Relaxed point defects in CoNi7Si8 (Pm)

Each is one defect in a periodic cell, named by the atoms that it adds and removes. Nearby atoms may have rearranged, and its site needn't be the most stable one. Unless it was free, the lattice is the bulk crystal's, which may come from another functional.

One Co vacancy (Co3Ni28Si32), relaxed in r2SCAN:
63
Lattice="-5.1117 6.6009 -5.6078 -5.1117 -6.6009 -5.6078 -5.1275 -6.6009 5.6079" pbc="T T T"
Ni -10.165 -1.663 -7.747
Si -8.533 -3.289 -7.145
Si -8.592 0 -7.092
Si -11.818 -4.986 -6.221
Si -6.687 -4.982 -6.188
Si -6.677 -1.64 -6.201
Si -6.677 1.64 -6.201
Co -10.231 -6.601 -5.581
Ni -10.234 -3.31 -5.631
Co -5.11 0 -5.599
Ni -12.78 -6.601 -4.931
Ni -7.697 -6.601 -4.939
Ni -7.676 -3.283 -4.937
Ni -7.681 0 -4.932
Ni -7.676 3.283 -4.937
Si -4.174 -5.072 -4.357
Si -4.174 5.072 -4.357
Si -9.295 -4.953 -4.335
Si -4.175 -1.659 -4.346
Si -9.305 -1.642 -4.342
Si -4.175 1.659 -4.346
Si -5.992 -6.601 -3.494
Si -11.068 -6.601 -3.419
Si -11.138 -3.312 -3.439
Si -6.019 -3.281 -3.406
Si -5.965 0 -3.447
Si -6.019 3.281 -3.406
Ni -12.725 -8.213 -2.806
Ni -7.611 -8.246 -2.806
Ni -12.725 -4.989 -2.806
Ni -7.611 -4.956 -2.806
Ni -7.627 -1.576 -2.796
Ni -7.627 1.576 -2.796
Ni -10.154 -8.288 -2.123
Ni -10.154 -4.914 -2.123
Ni -5.053 -4.937 -2.14
Ni -10.178 -1.686 -2.145
Ni -5.034 -1.653 -2.131
Ni -5.034 1.653 -2.131
Si -8.541 -9.933 -1.528
Si -8.597 -6.601 -1.51
Si -8.541 -3.269 -1.528
Si -3.421 -3.312 -1.538
Si -3.457 0 -1.489
Si -8.727 0 -1.409
Si -6.71 -8.234 -0.609
Si -6.71 -4.967 -0.609
Si -6.706 -1.615 -0.613
Si -1.575 -1.619 -0.58
Ni -10.231 -9.983 0.007
Co -5.132 -6.601 0.016
Ni -5.122 -3.291 -0.024
Ni -10.231 -3.218 0.007
Ni -7.695 -9.914 0.662
Ni -7.687 -6.601 0.675
Ni -7.695 -3.288 0.662
Si -4.193 -4.958 1.266
Si -4.183 -1.648 1.273
Si -5.981 -6.601 2.184
Si -6.026 -3.289 2.169
Ni -7.61 -8.23 2.804
Ni -7.61 -4.972 2.804
Ni -5.066 -4.915 3.462

One Ni vacancy (Co4Ni27Si32), relaxed in r2SCAN:
63
Lattice="-5.1117 6.6009 -5.6078 -5.1117 -6.6009 -5.6078 -5.1275 -6.6009 5.6079" pbc="T T T"
Ni -10.147 -1.68 -7.741
Si -8.514 -3.3 -7.116
Si -8.587 0.002 -7.117
Si -11.816 -4.955 -6.223
Si -6.663 -4.929 -6.17
Si -6.663 -1.672 -6.17
Si -6.685 1.62 -6.201
Co -10.237 -6.588 -5.604
Co -5.111 -6.527 -5.581
Ni -10.227 -3.3 -5.6
Co -5.111 -0.074 -5.581
Co -10.237 -0.013 -5.604
Ni -12.807 -6.58 -4.935
Ni -7.675 -6.605 -4.929
Ni -12.771 -3.3 -4.935
Ni -7.708 -3.3 -4.934
Ni -7.675 0.004 -4.929
Si -4.189 -4.843 -4.371
Si -4.189 -1.758 -4.371
Si -9.297 -4.975 -4.323
Si -9.297 -1.626 -4.323
Si -4.172 1.615 -4.344
Si -4.172 4.986 -4.344
Si -6.009 -3.3 -3.479
Si -11.107 -6.593 -3.449
Si -5.978 -6.61 -3.423
Si -11.112 -3.3 -3.389
Si -5.978 0.009 -3.423
Si -5.999 3.3 -3.433
Ni -7.621 -8.278 -2.796
Ni -12.723 -8.235 -2.799
Ni -12.736 -4.958 -2.805
Ni -7.609 -4.976 -2.798
Ni -7.609 -1.625 -2.798
Ni -7.621 1.677 -2.796
Ni -10.177 -8.256 -2.148
Ni -10.158 -4.958 -2.119
Ni -5.054 -4.931 -2.135
Ni -5.054 -1.67 -2.135
Ni -10.158 -1.642 -2.119
Ni -5.035 1.68 -2.133
Si -8.597 -6.633 -1.503
Si -8.544 -3.3 -1.524
Si -3.427 -3.3 -1.508
Si -8.597 0.033 -1.503
Si -3.475 -0.002 -1.509
Si -8.662 -9.901 -1.424
Si -6.704 -8.247 -0.615
Si -6.708 -4.977 -0.601
Si -6.708 -1.624 -0.601
Si -1.573 -1.62 -0.593
Ni -10.234 -3.3 -0.01
Ni -5.129 -3.3 -0.006
Ni -7.695 -6.622 0.673
Ni -7.686 -3.3 0.669
Ni -2.569 -3.3 0.67
Si -4.187 -4.969 1.266
Si -4.187 -1.632 1.266
Si -5.995 -6.608 2.158
Si -6.018 -3.3 2.197
Ni -7.624 -8.244 2.803
Ni -7.612 -4.967 2.808
Ni -5.065 -4.945 3.46

One Si vacancy (Co4Ni28Si31), relaxed in r2SCAN:
63
Lattice="-5.1117 6.6009 -5.6078 -5.1117 -6.6009 -5.6078 -5.1275 -6.6009 5.6079" pbc="T T T"
Ni -10.151 -1.65 -7.725
Si -8.527 -3.3 -7.12
Si -8.575 0.052 -7.117
Si -11.815 -4.998 -6.188
Si -6.685 -4.968 -6.21
Si -6.685 -1.632 -6.21
Si -6.777 1.689 -6.249
Ni -10.233 -3.3 -5.619
Co -5.128 0.018 -5.593
Ni -5.14 3.3 -5.605
Ni -12.792 -6.664 -4.954
Ni -7.669 -6.595 -4.932
Ni -7.651 -3.3 -4.925
Ni -7.669 -0.006 -4.932
Ni -7.636 3.3 -4.885
Si -9.296 -4.964 -4.34
Si -4.15 -4.975 -4.313
Si -9.296 -1.637 -4.34
Si -4.15 -1.626 -4.313
Si -4.185 1.642 -4.318
Si -4.185 4.959 -4.318
Si -11.09 -6.62 -3.447
Si -5.973 -6.589 -3.436
Si -11.159 -3.3 -3.417
Si -5.961 -3.3 -3.37
Si -5.973 -0.012 -3.436
Si -6.014 3.3 -3.381
Ni -12.723 -8.227 -2.793
Ni -7.603 -8.201 -2.775
Ni -12.665 -5.014 -2.843
Ni -7.622 -4.954 -2.811
Ni -7.622 -1.647 -2.811
Ni -7.603 1.6 -2.775
Ni -5.032 -4.968 -2.156
Ni -5.032 -1.633 -2.156
Ni -10.156 -8.276 -2.14
Ni -10.184 -4.925 -2.136
Ni -10.184 -1.676 -2.136
Ni -5.04 1.65 -2.117
Si -8.526 -9.901 -1.522
Si -8.607 -6.572 -1.496
Si -8.564 -3.3 -1.514
Si -3.463 -0.052 -1.509
Si -8.607 -0.029 -1.496
Si -6.704 -8.204 -0.581
Si -6.673 -4.917 -0.632
Si -6.673 -1.684 -0.632
Si -1.665 -1.689 -0.642
Ni -10.224 -9.901 -0.005
Co -5.108 -6.575 0.017
Ni -5.083 -3.3 -0.002
Co -5.108 -0.026 0.017
Co -0.016 -0.018 0.015
Ni -7.69 -9.901 0.671
Ni -7.68 -6.538 0.654
Ni -7.71 -3.3 0.682
Si -4.14 -4.933 1.253
Si -4.14 -1.668 1.253
Si -5.978 -6.582 2.161
Si -6.007 -3.3 2.158
Ni -7.553 -8.188 2.764
Ni -7.611 -4.975 2.814
Ni -5.045 -4.926 3.468
